Relaxed point defects in SbIn3Rh6S4 (P2/m)

Each is one defect in a periodic cell, named by the atoms that it adds and removes. Nearby atoms may have rearranged, and its site needn't be the most stable one. Unless it was free, the lattice is the bulk crystal's, which may come from another functional.

Sb in place of one S atom (In12Rh24S15Sb5, charge -1), loosely relaxed in r2SCAN:
56
Lattice="3.249 -5.6214 9.1005 3.249 5.6214 9.1005 -6.4959 0 9.0997" pbc="T T T"
Sb 0.047 -0.03 2.753
In 1.613 2.739 4.545
Sb -3.2 -0.008 4.577
In 0.02 -0.023 6.817
S 1.61 -2.778 7.463
S -3.197 -0.032 7.464
S 1.605 2.78 7.475
Rh 0.748 -1.461 9.137
Rh -1.616 0.036 9.106
Rh 0.924 1.338 9.131
In -1.605 2.774 9.102
Rh 0.769 4.166 9.096
S -0.015 -0.012 10.719
In 1.658 -2.837 11.369
In -3.244 -0.03 11.375
In 1.641 2.826 11.377
S -1.598 -2.818 12.037
S 3.259 -0.019 12.012
S -1.623 2.795 12.018
Rh 2.536 -1.468 13.614
Sb 0.002 -0.019 13.61
Rh -2.294 1.322 13.65
Rh 2.302 1.324 13.611
Rh -0.007 3 13.634
Rh -2.534 4.135 13.635
Rh 2.289 -4.259 13.704
Rh 0.021 -2.634 13.668
Rh -2.483 -1.478 13.674
Rh -4.805 0.021 13.74
Rh 2.51 4.102 13.719
S 1.635 -2.733 15.311
S -3.165 -0.012 15.316
S 1.565 2.721 15.302
In -1.603 -2.806 15.911
In 3.256 -0.01 15.9
In -1.601 2.8 15.905
S 0.031 -0.03 16.594
Rh -0.903 -4.278 18.12
Rh -3.232 -2.613 18.145
Rh -3.231 2.919 18.146
Rh -0.718 4.149 18.148
Rh -0.702 -1.475 18.19
Sb -3.23 0.009 18.188
Rh 1.637 0.014 18.202
Rh -0.9 1.321 18.186
Rh 4.154 1.354 18.154
In 1.632 2.764 18.193
S -1.629 -2.84 19.78
S 3.26 0.009 19.792
S -1.606 2.811 19.788
In 0.02 -0.016 20.465
Rh -1.622 0.064 22.712
Rh 0.968 1.315 22.743
In -1.619 2.792 22.756
S -0.016 -0.021 24.305
Sb 0.002 -0.021 27.163

S in place of one Rh atom (In12Rh23S17Sb4, charge -1), loosely relaxed in r2SCAN:
56
Lattice="3.249 -5.6214 9.1005 3.249 5.6214 9.1005 -6.4959 0 9.0997" pbc="T T T"
Sb 0.008 0.015 0.034
S 0.035 -0.007 2.826
Sb -3.27 -0.02 4.681
In 0.263 0.007 6.477
S -3.597 0.013 7.351
S 1.537 2.724 7.536
S 1.509 -2.702 7.56
S -0.969 -0.012 8.449
Rh 3.156 -2.89 9.132
Rh -3.996 1.446 9.126
Rh 3.177 2.647 9.124
Rh 0.781 -1.342 9.288
Sb 3.25 -0.024 9.274
Rh 0.675 1.431 9.251
S -0.111 0.039 11.028
In -3.018 0.008 11.238
In 1.591 -2.825 11.398
In 1.598 2.809 11.401
S -1.58 -2.828 12.053
S 3.23 -0.003 12.059
S -1.581 2.828 12.069
Rh -4.773 -0.054 13.448
Rh 2.544 -4.167 13.527
Rh 2.354 4.27 13.542
Rh 4.864 -0.033 13.648
Rh -2.535 -4.159 13.663
Rh 0.032 -3.029 13.699
Rh -2.276 -1.35 13.669
Rh 2.348 -1.369 13.671
Sb 0.054 0.024 13.657
Rh -2.47 1.457 13.671
Rh 2.493 1.457 13.663
Rh 0.017 2.715 13.728
S -3.274 -0.002 15.225
S 1.705 -2.893 15.261
S 1.699 2.885 15.274
In 3.231 0.007 15.938
In -1.664 2.795 15.949
In -1.655 -2.846 15.952
S -0.005 -0.019 16.59
Rh -0.924 -1.371 18.201
Rh 4.12 -1.352 18.219
Rh 1.596 -0.035 18.215
Rh -0.808 1.402 18.194
Rh 3.935 1.464 18.221
Rh -0.901 4.213 18.205
In 1.565 -2.769 18.273
In 1.536 2.819 18.286
S -1.642 -2.827 19.802
S 3.207 0.005 19.827
S -1.639 2.797 19.806
In -0.005 -0.005 20.487
In -1.59 -2.776 22.66
In -1.612 2.83 22.658
Rh 0.88 -1.342 22.773
S -0.035 0.027 24.368

S in place of one In atom (In11Rh24S17Sb4, charge -1), relaxed in r2SCAN:
56
Lattice="3.249 -5.6214 9.1005 3.249 5.6214 9.1005 -6.4959 0 9.0997" pbc="T T T"
Sb 0.02 -0.005 0.056
S 0.054 0.004 2.923
Rh -0.801 1.362 4.564
In 1.62 2.8 4.574
In -0.009 0.023 6.825
S -3.22 -0.001 7.46
S 1.65 2.825 7.459
S 1.528 -2.818 7.584
Rh -1.639 -0.025 9.101
Sb 3.256 0.025 9.143
Rh 0.763 1.457 9.073
Rh 0.836 -1.357 9.34
Rh 0.742 -4.167 9.389
S -0.058 0.143 10.746
S 1.459 -2.782 11.127
In -3.243 0.011 11.377
In 1.644 2.807 11.354
S -1.742 -2.818 11.982
S 3.313 -0.01 12.045
S -1.649 2.791 12.045
Rh 0.176 -2.749 13.122
Rh -4.839 -0.052 13.649
Sb 0.036 0.016 13.635
Rh 2.419 1.406 13.598
Rh 2.437 4.212 13.584
Sb 0.027 5.583 13.609
Rh -2.322 -4.236 13.684
In -4.85 -2.816 13.69
Rh -2.346 -1.416 13.693
Rh 2.5 -1.383 13.705
Rh -2.426 1.383 13.682
Rh -0.007 2.819 13.664
Rh -2.447 4.204 13.665
S 1.454 -2.825 15.12
S -3.25 -0.032 15.292
S 1.666 2.823 15.25
In -1.707 -2.827 15.93
In 3.251 0.007 15.941
In -1.615 2.813 15.92
S 0.004 -0.002 16.545
In 1.613 -2.79 18.145
Rh -0.776 -4.195 18.168
Rh -3.23 -2.897 18.189
Rh -0.873 -1.387 18.164
Rh 4.124 -1.367 18.196
Rh 1.608 -0.035 18.159
Rh -0.801 1.416 18.156
Rh -3.235 2.76 18.19
In 1.592 2.816 18.183
Rh -0.859 4.247 18.174
S -1.59 -2.81 19.797
S 3.164 -0.116 19.847
S -1.603 2.801 19.803
In -0.006 -0.028 20.469
Rh -1.593 0.057 22.789
S 0.031 0.012 24.392

S in place of one Sb atom (In12Rh24S17Sb3, charge -1), relaxed in r2SCAN:
56
Lattice="3.249 -5.6214 9.1005 3.249 5.6214 9.1005 -6.4959 0 9.0997" pbc="T T T"
S -0.061 -0.002 0.115
S 0.126 0.003 3.047
Rh -0.935 1.334 4.57
In 1.623 2.78 4.585
Rh 1.619 0.054 4.74
In -0.025 -0.007 6.875
S 1.636 -2.839 7.487
S -3.292 -0.036 7.504
S 1.607 2.889 7.511
Rh 3.242 -2.529 9.095
Rh 0.711 -1.501 9.123
Rh -1.658 0.083 9.112
Rh -4.401 1.202 9.099
Rh 0.953 1.355 9.119
In -1.653 2.763 9.138
Rh 3.241 3.263 9.088
Rh 0.663 4.131 9.17
S -0.019 -0.007 10.7
In 1.646 -2.822 11.385
In -3.28 -0.009 11.412
In 1.652 2.851 11.387
S -1.621 -2.78 12.03
S 3.207 -0.018 12.006
S -1.645 2.792 12.037
Rh 2.525 -1.465 13.646
Rh 2.292 1.336 13.63
In 4.866 2.78 13.648
Rh -0.001 3 13.638
Rh 0.003 -2.624 13.662
Rh -2.526 -1.47 13.676
Sb -0.012 -0.005 13.68
Rh -2.3 1.336 13.693
Rh -2.514 4.169 13.661
Rh 2.523 4.162 13.657
S 1.619 -2.792 15.29
S -3.167 -0.011 15.344
S 1.604 2.8 15.274
In -1.639 -2.842 15.931
In 3.277 -0.005 15.922
In -1.632 2.854 15.937
S -0.002 -0.018 16.617
Rh -0.715 -1.523 18.193
Sb -3.258 0.036 18.161
Rh 1.636 0.056 18.228
Rh 4.344 1.241 18.197
Rh -0.979 1.338 18.203
In 1.653 2.75 18.207
Rh -0.648 4.099 18.204
S -1.677 -2.852 19.818
S 3.259 0.019 19.843
S -1.656 2.855 19.821
In -0.005 -0.022 20.458
Rh -1.635 0.042 22.677
Sb 3.234 0.008 22.742
Rh 0.912 1.344 22.728
S -0.058 0.012 24.308

In in place of one Sb atom (In31Rh60S40Sb9, charge -2), relaxed in r2SCAN:
140
Lattice="0.001 5.6214 13.6503 -3.249 11.2427 -9.1005 -12.9928 5.6214 4.5491" pbc="T T T"
S -3.211 11.242 -6.158
Rh -1.624 5.623 -4.551
Rh -4.067 9.84 -4.562
Sb -6.488 11.243 -4.564
Rh -4.069 12.635 -4.556
In -11.37 14.053 -4.553
Rh -13.795 15.453 -4.594
Rh -8.918 12.645 -4.516
S -14.589 14.066 -2.956
S -4.851 8.418 -2.934
S -9.769 11.241 -2.914
S -4.847 14.068 -2.938
In -3.248 5.621 -2.272
In -8.12 8.433 -2.277
In -3.25 11.247 -2.262
In -8.114 14.053 -2.278
S -6.465 11.244 -1.637
S -11.399 14.054 -1.607
Rh -2.428 4.238 0.021
Rh -4.882 5.623 0.002
Rh -7.332 7.022 -0.033
Rh -2.436 7.037 0.04
Rh -9.748 8.438 0.002
In -4.875 8.432 0.005
Rh -12.167 9.849 0.032
Rh -7.32 9.843 -0.034
Rh -2.424 9.855 0.035
Sb -9.744 11.241 0.009
Rh -4.875 11.246 0.008
Rh -12.17 12.647 0.038
Rh -7.324 12.643 -0.033
In -14.618 14.056 -0.012
Rh -9.744 14.055 -0.002
In -4.872 14.059 0.009
Rh -12.165 15.468 0.029
Rh -7.321 15.465 -0.037
Rh -14.615 16.862 0.029
S -3.278 5.62 1.64
S -8.096 8.434 1.607
S -13.023 11.243 1.639
S -3.277 11.248 1.645
S -8.091 14.057 1.603
S -13.003 16.864 1.651
In -1.606 2.79 2.261
In -6.497 5.623 2.275
In -11.389 8.414 2.284
In -1.623 8.433 2.274
In -6.495 11.25 2.282
In -11.369 14.06 2.274
S -4.896 2.808 2.941
S -9.723 5.623 2.917
S -4.898 8.43 2.946
S -9.717 11.243 2.908
S -14.652 14.058 2.944
S -9.71 16.872 2.908
S -4.896 14.067 2.953
Rh -3.24 2.806 4.543
Rh -0.817 4.214 4.502
In -12.992 5.623 4.548
Rh -8.107 5.62 4.533
Sb -3.247 5.622 4.549
Rh -10.553 7.028 4.511
Rh -12.995 8.444 4.547
Rh -10.57 9.853 4.519
Sb -12.995 11.235 4.548
Rh -8.119 11.244 4.549
Sb -3.244 11.253 4.549
Rh -10.568 12.655 4.51
Rh -3.245 14.045 4.549
Rh -12.997 14.057 4.546
In -8.116 14.055 4.546
Rh -10.573 15.469 4.511
Sb -12.992 16.866 4.549
Rh -10.577 18.271 4.515
Rh -5.663 4.217 4.582
Rh -5.667 7.019 4.586
In -8.123 8.433 4.552
Rh -3.242 8.432 4.551
Rh -5.672 9.833 4.587
Rh -5.668 12.634 4.578
Rh -5.687 15.459 4.586
Rh -8.132 16.868 4.563
Rh -15.423 18.274 4.594
S -11.343 8.421 6.144
S -6.529 5.616 6.189
S -1.587 8.429 6.152
S -6.521 11.245 6.189
S -11.341 14.057 6.15
S -6.517 16.864 6.18
S -11.343 19.68 6.156
In -9.772 5.621 6.807
In -4.87 8.427 6.822
In -9.744 11.237 6.815
In -4.85 14.074 6.812
In -9.742 16.864 6.822
In -14.633 19.697 6.836
S -3.236 5.623 7.446
S -8.148 8.43 7.493
S -12.962 11.24 7.452
S -3.216 11.245 7.458
S -8.143 14.053 7.49
S -12.961 16.868 7.456
Sb -6.495 5.622 9.099
Rh -1.624 5.625 9.068
Rh -8.919 7.022 9.134
Rh -4.075 7.019 9.068
In -11.367 8.429 9.089
Rh -6.495 8.432 9.099
In -1.622 8.432 9.109
Rh -8.916 9.845 9.13
Rh -4.069 9.84 9.059
Rh -11.364 11.242 9.089
Sb -6.494 11.246 9.088
Rh -13.816 12.632 9.062
Rh -8.919 12.645 9.13
Rh -4.073 12.639 9.065
In -11.364 14.056 9.092
Rh -6.491 14.05 9.095
Rh -13.804 15.45 9.056
Rh -8.907 15.465 9.13
Rh -11.358 16.865 9.095
Rh -13.813 18.249 9.075
S -4.84 8.433 10.704
S -9.774 11.244 10.734
In -3.219 5.623 11.39
In -8.126 8.434 11.375
In -12.99 11.24 11.359
In -12.992 16.866 11.369
S -11.392 8.419 12.035
S -6.471 11.247 12.01
S -11.389 14.069 12.031
S -1.651 8.422 12.053
Rh -7.322 9.843 13.613
Rh -2.444 7.034 13.69
Rh -9.75 8.439 13.654
In -4.87 8.435 13.65
Rh -12.17 9.852 13.653
Sb -9.752 11.245 13.66
Rh -12.173 12.648 13.659
S -13.028 11.245 15.255
